Relaxed surfaces of GeZn7S8Cl8H8 (P1)

Miller indices refer to the conventional cell with roughly a = 10.7 Å, b = 10.3 Å, c = 7.8 Å, alpha = 112.9°, beta = 112.5°, gamma = 59.9°. A slab's termination, or an adsorbate's site, needn't be the most stable one. Unless it was free, the lattice is the bulk crystal's, which may come from another functional.

A (11-2) slab (24 Cl, 3 Ge, 24 H, 24 S and 21 Zn atoms), relaxed in r2SCAN with the first 32 atoms held:
96
Lattice="10.5394 0 0 -0.9064 16.301 0 0 0 24.6161" pbc="T T F"
H 4.636 6.941 10.907
Ge -0.174 8.945 11.08
Cl 3.174 14.471 11.226
Zn 0.118 0.213 11.348
Cl 9.268 2.055 11.258
S 3.759 6.012 11.344
S 8.95 6.892 11.283
Zn 4.594 12.619 11.31
Zn 5.244 4.221 11.404
Cl 3.429 10.622 11.434
Cl 8.515 14.525 11.428
H 9.941 6.042 11.625
Cl 8.036 10.699 11.702
Cl 3.946 2.381 11.921
H 2.113 7.805 12.473
H 1.448 16.117 12.945
S 1.092 8.385 13.142
H 6.752 9.268 13.132
Cl 6.71 4.506 13.162
Zn 7.662 6.616 13.233
S 1.251 0.479 13.342
S 0.994 4.479 13.276
S 5.973 8.175 13.264
H 6.323 11.701 13.25
Cl 7.076 0.042 13.374
Zn 2.154 10.44 13.379
S 0.73 12.261 13.376
S 5.575 12.813 13.387
Zn 7.309 14.301 13.366
Zn 2.274 2.569 13.585
H 1.967 5.308 13.706
H 1.687 13.149 13.709
Ge 5.679 0.225 7.087
Cl 3.405 10.421 7.125
S 8.395 14.339 7.222
S 3.109 14.723 7.304
Cl 3.773 6.499 7.447
H 9.354 15.263 7.405
Cl 8.971 6.143 7.474
H 3.964 13.7 7.498
Cl 9.095 2.324 7.558
Cl 4.209 1.79 7.825
Zn 9.993 4.352 7.982
Zn 4.228 8.668 7.978
H 2.07 3.449 8.092
Cl 8.726 10.564 8.088
Zn 9.476 12.697 8.152
H 6.812 7.895 8.635
H 6.898 15.671 8.762
S 1.389 3.984 9.124
S 6.724 0.007 9.295
S 5.729 12.471 9.313
Cl 0.841 12.571 9.299
Zn 1.942 14.63 9.294
S 1.31 0.05 9.382
Zn 2.605 5.92 9.351
Zn 7.752 2.054 9.494
S 6.441 3.954 9.454
Cl 1.34 7.883 9.457
S 5.96 8.526 9.469
H 2.209 1.022 9.629
Zn 7.016 10.587 9.676
H 6.689 13.338 9.693
H 7.398 4.833 9.82
Ge 5.057 0.514 14.662
H 9.419 15.33 14.961
Cl 8.96 6.534 15.125
Cl 3.61 10.415 15.147
Zn -0.234 4.622 15.248
Cl 9.079 2.681 15.344
Zn 4.929 8.515 15.291
Zn -0.523 12.536 15.304
S 8.556 14.351 15.303
S 3.346 14.557 15.309
Cl 3.529 6.672 15.435
Cl 8.538 10.756 15.505
Cl 3.349 2.782 15.563
H 4.278 13.946 16.118
H 7.351 0.169 16.362
Zn 7.16 2.973 16.55
Zn 1.674 6.995 16.724
S 6.261 0.857 16.752
H 7.228 8.304 16.846
Zn 6.689 11.011 16.844
Zn 1.642 14.83 16.817
H 1.938 4.249 16.874
H 2.152 1.113 17.141
Cl 0.834 12.702 17.148
H 7.521 5.49 17.187
Cl 0.954 8.919 17.226
S 0.853 4.961 17.26
S 6.074 8.855 17.268
H 6.859 13.645 17.256
S 6.464 4.749 17.558
S 5.807 12.87 17.574
S 1.427 0.136 17.715
